Relaxed structures: amorphous SiO2/HfO2 with an oxide layer of 75% Eu and 25% P

Each slab has the added oxide between SiO2 below and HfO2 above. Learned potentials melted, quenched and relaxed it. DFT then relaxed only its middle, for up to 12 steps.

A slab (Eu6Hf24O110P2Si24), relaxed in r2SCAN:
166
Lattice="10.5 0 0 0 10.5 0 0 0 30" pbc="T T F"
O 6.931 1.698 5.395
O 6.355 4.455 5.625
O 7.755 9.486 5.619
O 8.863 3.273 5.744
O 6.727 7.056 5.894
Si 7.271 3.165 6.039
O 9.401 7.14 5.982
Si 6.895 0.259 6.197
O 0.881 2.665 6.232
O 5.298 10.439 6.199
O 4.234 6.1 6.309
Si 8.002 7.991 6.281
Si 5.842 5.8 6.44
O 1.516 6.285 6.448
O 3.029 1.208 6.817
O 3.01 3.944 6.839
Si 10.006 3.238 6.881
Si 2.876 5.554 7.033
Si 10.464 6.344 6.988
Si 2.219 2.569 7.151
O 10.113 4.796 7.327
Si 4.367 0.51 7.402
O 7.133 3.147 7.652
O 7.339 0.576 7.755
O 8.03 8.326 7.866
O 6.109 5.636 8.027
O 9.803 2.257 8.2
O 5.075 1.674 8.305
O 10.271 7.116 8.412
O 4.183 9.731 8.365
Si 6.678 1.872 8.522
O 2.779 5.827 8.633
O 1.797 2.549 8.731
Si 8.895 7.682 9.07
O 5.951 7.936 9.331
Si 0.362 2.222 9.422
Si 6.47 6.401 9.417
O 8.076 6.398 9.597
Si 4.678 8.881 9.659
O 7.075 1.931 10.043
O 0.296 0.755 10.124
Si 2.861 6.334 10.188
O 3.617 7.772 10.178
O 9.223 8.66 10.288
O 10.453 3.274 10.629
O 5.95 5.653 10.727
O 5.004 9.996 10.761
O 3.522 5.048 10.954
O 1.576 6.791 11.105
Si 0.239 0.163 11.62
Si 6.776 2.175 11.596
Si 4.961 4.81 11.703
O 5.65 3.314 11.773
O 1.315 9.485 11.803
Si 8.911 8.483 11.893
O 8.32 2.42 12.124
Si 9.865 2.907 12.084
O 7.486 7.979 12.233
Si 1.207 7.88 12.261
O 9.323 10.089 12.276
Si 4.946 10.441 12.337
O 6.341 0.896 12.466
O 0.251 1.558 12.59
O 10.13 7.632 12.56
O 3.683 0.857 12.688
O 4.897 5.371 13.183
O 9.882 3.982 13.298
O 5.074 9.188 13.276
Eu 5.956 7.258 13.625
O 2.067 7.803 13.603
O 7.528 4.955 13.855
Eu 8.988 0.778 14.331
P 8.724 4.236 14.41
Eu 2.932 1.237 14.646
O 3.287 3.407 14.665
O 8.214 2.833 14.837
O 7.942 9.434 14.782
Eu 5.714 3.52 15.206
Si 2.441 7.49 15.16
O 2.064 5.859 15.294
O 0.267 0.428 15.504
O 9.397 4.944 15.529
O 3.974 7.745 15.455
O 4.997 1.358 15.621
O 6.997 7.255 15.594
Si 2.975 4.553 15.75
P 7.568 8.618 16.016
O 4.404 5.101 16.236
O 1.367 8.136 16.219
O 2.835 0.049 16.549
O 6.431 9.309 16.779
O 1.98 3.942 16.893
O 8.82 8.461 16.881
Eu 0.365 5.652 16.959
Hf 1.022 10.044 17.077
Hf 4.861 0.162 17.271
O 6.252 3.602 17.279
Eu 5.192 7.021 17.293
O 4.266 8.944 18.186
O 0.89 1.273 18.413
O 6.367 1.069 18.518
O 3.886 1.474 18.538
O 0.085 4.174 18.618
O 7.243 6.794 18.624
O 3.675 6.556 18.847
O 10.445 6.737 18.795
O 10.399 9.503 18.824
Hf 5.431 2.984 18.886
Hf 1.728 3.126 18.853
Hf 8.879 8.032 18.947
O 3.604 3.834 19.013
O 7.775 9.305 19.867
Hf 3.728 8.299 20.046
Hf 0.307 0.437 20.195
O 5.622 4.54 20.194
O 2.293 9.818 20.196
Hf 7.013 0.449 20.346
Hf 10.378 5.417 20.323
Hf 3.657 0.781 20.426
O 8.624 4.532 20.418
Hf 3.581 5.362 20.41
Hf 7.13 5.807 20.384
O 1.723 4.485 20.489
O 5.054 9.856 20.532
O 8.966 1.239 20.617
O 1.833 1.847 20.744
O 5.417 1.924 20.834
O 8.923 7.066 20.826
O 2.253 7.086 20.884
O 5.248 7.052 20.875
O 0.154 0.603 22.471
O 3.656 0.608 22.474
O 7.159 0.609 22.474
O 0.159 5.852 22.47
O 3.65 5.857 22.472
O 7.157 5.859 22.469
O 0.156 3.128 22.666
O 3.657 3.134 22.663
O 7.156 3.135 22.66
O 0.158 8.38 22.663
O 3.656 8.383 22.663
O 7.156 8.385 22.661
Hf 1.906 2.015 22.955
Hf 5.406 2.018 22.955
Hf 8.905 2.015 22.956
Hf 1.905 7.263 22.956
Hf 5.404 7.269 22.953
Hf 8.905 7.267 22.951
Hf 0.156 4.6 24.054
Hf 3.656 4.601 24.054
Hf 7.156 4.602 24.051
Hf 0.156 9.849 24.054
Hf 3.656 9.85 24.056
Hf 7.157 9.851 24.054
O 1.904 0.64 24.426
O 5.406 0.643 24.426
O 8.906 0.642 24.43
O 1.903 5.891 24.431
O 5.404 5.893 24.422
O 8.905 5.894 24.422
O 1.907 3.45 24.481
O 5.407 3.452 24.48
O 8.903 3.453 24.481
O 1.907 8.7 24.482
O 5.407 8.701 24.482
O 8.905 8.701 24.477

A slab (Eu6Hf24O110P2Si24), relaxed in r2SCAN:
166
Lattice="10.5 0 0 0 10.5 0 0 0 30" pbc="T T F"
O 0.493 5.216 5.309
O 2.573 7.153 5.497
O 10.473 7.84 5.752
O 10.097 2.412 5.913
Si 1.056 6.641 5.935
O 5.292 7.533 6.017
O 3.752 9.564 6.049
O 7.954 8.522 6.162
Si 0.107 3.94 6.301
Si 3.743 7.962 6.349
O 7.368 5.939 6.377
O 5.491 1.182 6.516
Si 6.806 7.455 6.632
O 10.063 10.273 6.639
Si 9.496 8.738 6.704
O 2.925 1.389 6.788
Si 4.159 0.345 6.941
O 8.011 1.134 7.049
Si 9.605 1.288 7.021
O 1.523 3.655 7.005
O 6.892 3.44 7.169
O 9.396 4.462 7.239
Si 6.64 1.864 7.447
Si 7.82 4.749 7.402
O 1.114 6.364 7.527
Si 2.595 2.684 7.679
O 3.295 7.754 7.913
O 3.906 3.559 7.998
O 6.683 7.696 8.244
O 9.544 8.254 8.265
O 10.08 1.79 8.515
O 5.128 5.672 8.466
O 4.412 10.347 8.477
Si 2.109 6.927 8.659
O 7.615 5.301 8.921
O 6.284 1.548 9.012
O 2.072 2.208 9.115
Si 4.027 4.717 9.119
Si 6.416 6.373 9.129
O 2.698 5.623 9.369
Si 5.574 0.25 9.629
Si 0.601 1.99 9.725
O 1.222 7.86 9.662
Si 10.097 8.016 9.752
O 6.925 9.945 10.132
O 0.13 3.407 10.335
O 9.527 6.754 10.595
O 6.102 6.858 10.623
O 9.463 9.238 10.575
O 4.184 4.177 10.653
O 0.569 0.874 10.902
O 4.776 0.567 10.968
Si 8.073 9.704 11.275
Si 0.264 3.731 11.892
Si 3.353 3.832 12.02
Si 9.273 6.339 12.139
O 8.756 0.389 12.203
Si 4.757 1.543 12.247
O 3.266 2.22 12.182
O 1.768 4.271 12.197
Si 6.524 7.181 12.174
O 7.357 8.593 12.227
O 9.794 4.864 12.32
Si 10.315 0.897 12.367
O 5.825 2.692 12.485
O 7.702 6.045 12.451
O 10.323 2.467 12.785
O 5.492 6.772 13.279
O 9.905 7.258 13.303
O 3.873 4.508 13.386
O 4.737 0.466 13.512
O 0.685 0.257 13.597
Eu 6.082 4.572 13.818
O 6.856 0.772 14.805
P 5.323 0.811 14.896
O 8.042 3.452 14.862
Eu 2.143 4.41 14.851
O 10.329 4.607 14.871
Si 0.868 0.795 15.154
O 4.929 2.276 15.224
Hf 10.087 6.839 15.233
O 1.535 2.24 15.454
O 9.832 0.723 15.747
P 9.099 4.205 15.698
O 1.418 6.439 15.721
O 4.836 10.328 15.904
O 5.49 4.92 15.97
Hf 8.08 1.584 16.135
O 8.59 5.611 16.126
O 1.452 10.171 16.196
O 9.51 8.31 16.319
O 9.467 3.227 16.813
O 3.006 4.304 16.894
Hf 4.844 3.29 17.017
O 3.875 7.802 17.145
O 6.861 2.613 17.294
Hf 10.096 9.808 17.446
O 8.084 0.087 17.509
Eu 5.601 6.589 17.524
Eu 3.32 9.935 17.464
O 3.649 1.799 17.82
Eu 2.214 6.497 17.889
Eu 1.67 2.813 18.052
O 0.981 8.487 18.305
O 0.381 1.011 18.546
O 5.639 4.228 18.711
O 0.872 4.797 18.794
O 6.107 8.434 18.891
O 5.946 1.12 19.108
O 4.053 6.05 19.096
Hf 7.156 2.92 19.301
Hf 7.251 10.053 19.34
O 9.313 9.48 19.534
O 8.474 4.344 19.641
O 3.676 10.121 19.744
O 8.247 1.371 20.07
O 3.388 3.053 20.21
O 2.661 7.803 20.224
Hf 0.77 8.323 20.279
Hf 10.142 1.025 20.405
Hf 4.448 1.298 20.387
Hf 4.601 4.68 20.439
Hf 10.217 4.678 20.378
Hf 4.629 8.215 20.433
O 0.44 2.855 20.837
O 0.363 6.487 20.946
O 5.924 3.039 20.95
O 5.62 6.474 21.018
O 5.931 9.889 21.007
O 0.92 10.125 21.046
O 4.617 1.228 22.599
O 9.867 1.225 22.594
O 4.617 4.732 22.601
O 9.868 4.726 22.59
O 4.616 8.228 22.601
O 9.866 8.226 22.591
O 1.897 1.224 22.798
O 7.146 1.224 22.785
O 1.898 4.723 22.795
O 7.147 4.724 22.786
O 1.897 8.226 22.796
O 7.144 8.222 22.793
Hf 0.784 2.974 23.08
Hf 6.032 2.974 23.076
Hf 0.784 6.474 23.076
Hf 6.03 6.472 23.084
Hf 0.783 9.974 23.079
Hf 6.032 9.974 23.078
Hf 3.371 1.224 24.186
Hf 8.618 1.222 24.177
Hf 3.369 4.724 24.187
Hf 8.62 4.722 24.175
Hf 3.369 8.225 24.188
Hf 8.621 8.221 24.177
O 9.916 6.472 24.548
O 2.224 2.975 24.612
O 4.667 2.978 24.553
O 7.473 2.972 24.599
O 9.915 2.977 24.551
O 2.224 6.475 24.607
O 4.666 6.475 24.562
O 7.474 6.47 24.605
O 2.225 9.975 24.611
O 4.668 9.977 24.557
O 7.475 9.975 24.6
O 9.916 9.971 24.551

A slab (Eu6Hf24O110P2Si24), relaxed in r2SCAN:
166
Lattice="10.5 0 0 0 10.5 0 0 0 30" pbc="T T F"
O 1.396 0.926 5.484
O 4.021 1.155 5.526
O 2.792 8.955 5.531
O 6.609 2.054 5.679
O 0.823 3.657 5.789
Si 2.76 0.124 5.944
O 9.337 1.757 5.931
O 4.261 6.503 5.981
O 4.731 3.863 6.054
Si 0.438 2.083 6.174
Si 5.057 2.26 6.212
O 1.676 6.366 6.378
Si 2.963 7.455 6.362
O 9.622 5.495 6.591
Si 7.914 2.068 6.684
Si 0.707 5.04 6.728
Si 5.08 5.308 6.779
O 6.716 5.609 6.792
O 8.079 3.522 7.389
Si 8.201 5.135 7.361
O 2.84 0.066 7.563
O 0.707 1.94 7.756
O 5.08 1.998 7.825
O 3.342 8.028 7.839
O 7.493 1.018 7.875
O 5.368 9.921 8.138
O 1.086 4.467 8.24
O 4.499 5.243 8.308
Si 3.788 9.513 8.332
Si 6.01 0.874 8.554
O 8.447 5.785 8.818
Si 0.792 3.009 8.959
O 9.897 3.016 9.833
Si 4.208 5.786 9.805
O 3.25 9.669 9.826
O 1.878 2.394 10.029
O 2.596 5.815 9.996
O 6.046 0.941 10.146
O 4.585 7.349 10.132
O 0.14 6.857 10.197
Si 9.09 6.249 10.273
O 5.024 4.936 10.904
Si 3.821 8.569 10.851
Si 1.541 6.508 10.995
O 8.112 7.327 10.988
O 0.277 0.428 11.212
O 9.228 4.985 11.294
Si 1.36 1.633 11.394
Si 9.634 3.429 11.392
O 2.289 8.065 11.457
Si 6.054 0.133 11.566
O 4.949 9.396 11.598
O 7.468 9.836 11.68
O 0.553 2.93 12.147
Si 8.049 8.421 12.219
O 8.486 2.759 12.32
O 1.384 5.759 12.341
O 2.391 0.845 12.363
Hf 0.867 9.446 12.396
Si 5.014 4.87 12.55
O 9.617 8.652 12.632
O 5.642 1.121 12.728
O 3.82 3.958 13.037
O 6.415 4.218 13.067
O 4.92 6.427 13.117
O 7.06 7.907 13.443
Si 7.601 3.287 13.581
Eu 1.84 4.229 13.85
Eu 3.977 0.598 14.011
Si 5.471 7.731 13.976
O 4.524 9.003 14.013
O 1.493 9.456 14.229
O 8.438 4.389 14.524
O 7.314 2.054 14.588
O 0.115 5.552 14.651
O 2.629 2.089 15.138
O 0.057 3.149 15.295
P 9.829 4.483 15.325
O 5.51 7.301 15.567
Si 1.496 8.718 15.742
O 2.365 7.346 15.759
O 2.993 4.599 15.884
P 7.512 1.523 16.079
O 8.929 0.994 16.206
O 6.444 0.466 16.296
Si 3.221 3.025 16.334
Eu 7.42 6.132 16.277
O 10.442 8.827 16.265
Hf 3.911 6.322 16.638
Eu 0.636 1.18 16.728
O 9.363 4.913 16.707
O 5.584 5.116 16.709
O 2.269 9.822 16.687
O 4.703 2.688 16.803
O 7.363 2.79 16.959
O 7.844 7.956 17.325
O 2.16 2.75 17.558
Eu 5.978 9.249 17.915
O 3.978 7.771 18.085
Hf 9.499 8.776 18.12
Hf 5.84 3.693 18.174
O 3.89 5.271 18.548
O 7.35 5.32 18.532
O 0.813 7.725 18.488
O 0.607 10.229 18.63
O 7.919 10.154 18.705
O 4.045 10.409 18.688
O 10.3 2.103 18.804
Eu 9.193 3.964 18.779
Hf 2.423 9.091 18.769
O 0.778 4.961 18.901
Hf 2.481 3.912 19.256
O 4.46 2.894 19.449
O 7.288 2.708 19.496
O 9.21 7.612 19.805
O 5.973 7.745 19.821
Hf 0.64 6.54 20.119
Hf 4.239 6.621 20.128
Hf 7.61 0.931 20.198
Hf 0.62 1.005 20.219
Hf 3.985 1.142 20.236
Hf 7.5 6.477 20.215
O 2.514 7.702 20.292
O 2.182 2.325 20.395
O 2.325 10.335 20.625
O 5.815 0.237 20.675
O 9.29 5.23 20.69
O 5.794 5.332 20.731
O 9.382 0.189 20.81
O 2.45 5.252 20.767
O 0.59 1.204 22.346
O 4.1 1.204 22.348
O 7.59 1.205 22.349
O 0.594 6.455 22.346
O 4.098 6.453 22.347
O 7.592 6.455 22.347
O 0.594 3.924 22.535
O 4.096 3.923 22.537
O 7.598 3.925 22.539
O 0.59 9.176 22.549
O 4.094 9.175 22.546
O 7.588 9.174 22.548
Hf 2.346 5.038 22.824
Hf 5.847 5.041 22.824
Hf 9.346 5.039 22.825
Hf 2.342 10.286 22.83
Hf 5.842 10.291 22.835
Hf 9.339 10.288 22.832
Hf 0.592 2.452 23.929
Hf 4.094 2.452 23.931
Hf 7.594 2.453 23.933
Hf 0.591 7.698 23.936
Hf 4.093 7.699 23.935
Hf 7.589 7.699 23.936
O 2.342 1.153 24.302
O 5.843 1.156 24.312
O 9.339 1.153 24.305
O 2.343 3.594 24.349
O 2.342 6.399 24.302
O 5.843 6.401 24.306
O 9.343 6.401 24.304
O 5.845 3.599 24.35
O 9.347 3.597 24.355
O 2.342 8.842 24.358
O 5.839 8.846 24.364
O 9.338 8.843 24.36

A slab (Eu6Hf24O110P2Si24), relaxed in r2SCAN:
166
Lattice="10.5 0 0 0 10.5 0 0 0 30" pbc="T T F"
O 1.267 0.123 5.458
O 2.345 2.781 5.63
O 0.49 7.967 5.562
O 6.557 0.323 5.652
O 9.202 10.196 5.699
O 3.813 0.568 5.77
O 9.549 5.747 5.951
Si 0.176 9.542 6.03
Si 2.338 1.19 6.087
O 1.743 5.409 6.115
O 5.148 8.707 6.059
O 7.135 4.186 6.276
O 4.388 4.452 6.343
Si 0.481 6.482 6.348
Si 5.132 10.328 6.315
O 7.004 6.656 6.372
Si 2.765 4.144 6.485
Si 7.849 10.387 6.583
Si 8.097 5.47 6.652
Si 6.256 7.944 6.99
Si 5.749 4.013 7.166
O 7.51 8.94 7.254
O 0.181 9.492 7.644
O 1.971 1.234 7.671
O 5.652 2.505 7.72
O 7.8 0.941 7.845
O 5.297 0.058 7.941
O 0.517 6.892 7.922
O 2.685 3.723 8.055
O 8.501 5.274 8.227
O 5.387 7.601 8.321
Si 6.307 1.23 8.492
O 5.978 4.854 8.557
Si 0.326 8.301 8.712
Si 2.272 2.344 8.801
Si 7.346 5.19 9.358
O 1.627 8.595 9.648
O 9.556 8.16 9.714
O 3.338 1.599 9.793
O 1.196 2.959 9.936
Si 5.762 7.419 9.878
O 7.19 6.66 9.988
O 6.397 1.425 10.055
O 7.534 4.151 10.554
O 4.705 6.481 10.625
O 5.991 8.802 10.668
O 2.682 4.98 10.9
Si 1.773 3.699 11.29
Si 9.602 7.729 11.286
Si 1.796 8.789 11.264
Si 3.21 1.147 11.37
O 9.828 6.12 11.435
O 2.352 10.286 11.537
Si 6.217 1.215 11.644
Si 3.502 6.186 11.634
O 2.704 7.576 11.831
O 0.329 8.584 11.934
O 4.673 0.889 11.966
O 7.149 0.017 12.141
O 2.578 2.499 12.083
O 8.252 8.129 12.095
Si 6.794 8.947 12.09
Si 7.394 3.94 12.151
O 6.643 2.557 12.407
O 0.866 4.287 12.512
O 8.885 3.921 12.722
Si 9.978 5.133 12.768
O 6.59 5.12 12.969
O 3.967 5.627 13.094
O 6.089 8.279 13.333
Si 5.253 5.11 14.012
O 9.747 6.039 14.043
Eu 7.736 7.053 14.329
O 2.619 1.182 14.459
O 4.899 3.663 14.562
Eu 2.292 3.369 14.7
O 2.927 9.168 14.739
O 8.003 0.418 14.812
O 9.352 8.717 15.038
O 5.689 6.223 15.105
O 0.317 3.161 15.286
P 3.066 0.07 15.36
P 8.277 9.674 15.627
O 4.538 0.241 15.818
Eu 4.653 8.155 15.946
O 7.067 8.745 15.854
Eu 9.207 2.071 16.043
Eu 5.332 2.397 16.485
Eu 0.893 8.425 16.486
O 2.679 7.161 16.648
O 2.167 10.459 16.643
O 3.242 3.334 16.657
O 7.532 3.315 16.699
O 8.877 10.255 16.933
O 9.864 8.052 18.172
O 4.407 8.586 18.166
O 6.696 1.598 18.436
O 4.133 1.697 18.386
O 9.291 1.888 18.374
O 4.149 5.25 18.424
O 1.626 5.212 18.528
O 9.349 5.243 18.459
O 1.606 1.767 18.585
O 6.869 5.38 18.564
O 1.777 8.783 18.569
Hf 2.881 3.537 18.659
Hf 8.075 3.642 18.717
Hf 2.95 6.879 18.694
O 7.194 8.755 18.659
Hf 2.82 0.095 18.786
Hf 8.065 0.114 18.837
Hf 8.258 6.938 18.954
Hf 5.544 8.697 19.949
Hf 5.423 1.712 20.031
Hf 0.207 1.8 20.003
Hf 0.25 5.188 20.013
Hf 5.455 5.256 19.999
Hf 0.311 8.622 19.998
O 9.651 10.387 19.994
O 4.34 10.397 20.13
O 4.326 3.469 20.155
O 9.565 3.497 20.233
O 4.363 7.032 20.202
O 6.841 3.451 20.374
O 1.625 6.975 20.403
O 9.569 6.967 20.439
O 6.853 0.042 20.49
O 1.579 3.489 20.453
O 6.861 7.001 20.496
O 1.62 10.492 20.451
O 0.46 1.73 22.111
O 5.706 1.736 22.116
O 0.451 5.234 22.114
O 5.703 5.23 22.101
O 0.453 8.725 22.116
O 5.706 8.726 22.109
O 2.984 1.729 22.31
O 8.232 1.733 22.304
O 2.977 5.23 22.303
O 8.23 5.233 22.313
O 2.981 8.728 22.304
O 8.232 8.734 22.317
Hf 1.867 3.479 22.594
Hf 7.116 3.483 22.595
Hf 1.863 6.98 22.598
Hf 7.118 6.982 22.595
Hf 1.868 10.479 22.596
Hf 7.119 10.483 22.6
Hf 4.452 1.73 23.699
Hf 9.703 1.732 23.693
Hf 4.454 5.229 23.686
Hf 9.701 5.231 23.702
Hf 4.452 8.727 23.692
Hf 9.704 8.731 23.703
O 0.496 3.483 24.066
O 3.305 3.481 24.12
O 5.746 3.486 24.067
O 8.555 3.48 24.123
O 0.495 6.982 24.076
O 3.305 6.979 24.119
O 5.745 6.976 24.062
O 8.554 6.983 24.128
O 0.497 10.482 24.066
O 3.306 10.478 24.123
O 5.745 10.479 24.067
O 8.557 10.488 24.128

A slab (Eu6Hf24O110P2Si24), relaxed in r2SCAN:
166
Lattice="10.5 0 0 0 10.5 0 0 0 30" pbc="T T F"
O 7.506 3.908 5.326
O 5.923 6.235 5.516
O 10.264 2.8 5.604
Si 8.931 3.667 6.112
Si 6.281 4.722 6.087
O 3.517 6.931 6.145
O 1.143 0.468 6.234
O 2.437 2.69 6.24
O 4.933 3.802 6.159
O 5.306 8.948 6.158
O 9.44 5.187 6.422
Si 5.055 7.336 6.381
O 4.754 1.205 6.451
Si 0.943 2.064 6.519
O 1.452 8.335 6.64
Si 3.985 2.627 6.788
O 1.377 5.684 6.965
Si 2.263 7.018 7.148
Si 4.836 10.209 7.116
Si 1.723 9.815 7.218
O 8.547 2.899 7.495
O 3.308 9.922 7.544
O 6.855 5.044 7.577
Si 10.419 5.594 7.643
O 5.298 7.05 7.969
O 0.447 2.175 8.088
O 3.798 2.827 8.393
O 10.167 6.987 8.42
O 5.816 10.239 8.422
Si 6.586 6.3 8.561
O 7.691 7.498 8.626
O 1.031 9.946 8.64
Si 9.658 3 8.674
O 2.628 7.058 8.728
O 10.247 4.505 8.826
Si 9.097 7.506 9.508
Si 5.117 10.232 9.93
O 9.122 2.295 9.992
Si 3.622 2.567 9.966
O 6.15 5.728 10.024
O 4.246 8.867 10.025
O 4.177 1.052 10.128
Si 3.12 7.717 10.126
O 9.66 8.908 10.096
Si 0.696 9.478 10.147
O 2.075 2.525 10.511
O 4.355 3.841 10.699
O 9.015 6.481 10.744
O 1.742 8.361 10.714
Si 4.909 5.33 10.995
O 3.747 6.466 10.978
O 0.784 0.251 11.136
O 6.254 10.311 11.063
Si 8.862 2.579 11.558
Si 1.306 1.67 11.668
O 8.399 4.115 11.69
O 7.763 1.596 12.139
Si 9.034 5.572 12.075
O 10.403 2.415 12.232
Si 6.391 0.738 12.414
O 5.53 5.324 12.538
O 5.072 1.704 12.591
O 2.304 1.693 12.948
O 10.349 5.364 12.914
O 7.82 6.311 12.986
O 3.782 9.92 12.983
Si 3.785 0.965 13.35
P 6.428 6.035 13.578
O 6.54 10.391 13.755
O 5.855 7.295 14.109
Eu 0.101 3.646 14.34
O 8.393 3.135 14.465
O 6.621 4.953 14.711
O 9.946 10.455 14.826
O 3.952 1.272 14.93
O 10.026 7.861 14.875
Eu 3.997 8.712 14.885
Eu 8.032 9.319 14.895
O 1.925 9.553 15.014
Si 0.385 9.229 15.284
P 7.844 4.17 15.422
O 9.007 5.157 15.629
O 3.302 6.85 15.933
O 0.928 2.883 16.18
Eu 2.269 1.064 16.456
O 7.798 7.788 16.619
Eu 5.637 1.23 16.685
O 7.264 3.591 16.676
Hf 9.586 6.943 16.71
O 7.343 10.299 16.688
O 0.901 5.986 16.823
O 4.162 9.853 16.797
O 0.3 8.939 16.907
Si 2.412 6.513 17.184
O 3.756 2.419 17.389
Eu 0.511 3.986 18.147
O 2.797 5.311 18.287
O 2.327 7.747 18.312
Hf 7.465 8.971 18.28
O 9.038 5.329 18.373
O 5.653 7.882 18.411
O 5.984 2.524 18.585
O 9.49 7.774 18.555
O 2.208 10.43 18.596
O 5.813 10.388 18.705
O 9.336 2.658 18.837
O 5.777 5.017 18.792
Hf 4.123 9.16 18.763
O 9.202 10.224 18.788
Hf 4.132 3.691 18.903
Hf 0.475 9.211 18.944
Hf 7.572 3.842 18.975
O 1.957 2.841 19.305
Hf 9.285 6.486 20.122
Hf 5.773 6.582 20.057
O 7.525 7.638 20.064
Hf 2.436 1.206 20.214
Hf 5.885 1.233 20.217
Hf 9.094 1.156 20.179
Hf 2.33 6.479 20.179
O 3.994 7.673 20.273
O 4.173 2.366 20.406
O 0.56 5.242 20.426
O 0.679 7.819 20.377
O 7.505 2.47 20.512
O 4.033 10.355 20.548
O 0.536 0.236 20.558
O 3.914 5.118 20.619
O 7.656 5.145 20.597
O 7.509 10.446 20.679
O 2.292 1.085 22.267
O 5.793 1.089 22.267
O 9.293 1.085 22.268
O 2.291 6.333 22.251
O 5.789 6.337 22.25
O 9.295 6.333 22.254
O 9.296 3.804 22.45
O 2.292 3.804 22.451
O 5.794 3.808 22.454
O 2.292 9.058 22.458
O 5.794 9.062 22.462
O 9.292 9.058 22.458
Hf 0.544 4.92 22.733
Hf 4.042 4.92 22.732
Hf 7.546 4.92 22.73
Hf 0.542 10.172 22.75
Hf 4.042 10.172 22.749
Hf 7.544 10.174 22.751
Hf 2.293 2.335 23.849
Hf 5.794 2.338 23.849
Hf 9.295 2.338 23.848
Hf 2.291 7.579 23.84
Hf 5.792 7.58 23.84
Hf 9.292 7.582 23.841
O 0.546 1.038 24.226
O 4.044 1.038 24.224
O 7.544 1.04 24.226
O 0.546 6.284 24.21
O 4.041 6.283 24.208
O 7.541 6.285 24.204
O 0.543 3.482 24.267
O 4.042 3.481 24.265
O 7.546 3.483 24.264
O 0.54 8.726 24.271
O 4.041 8.724 24.269
O 7.543 8.726 24.273
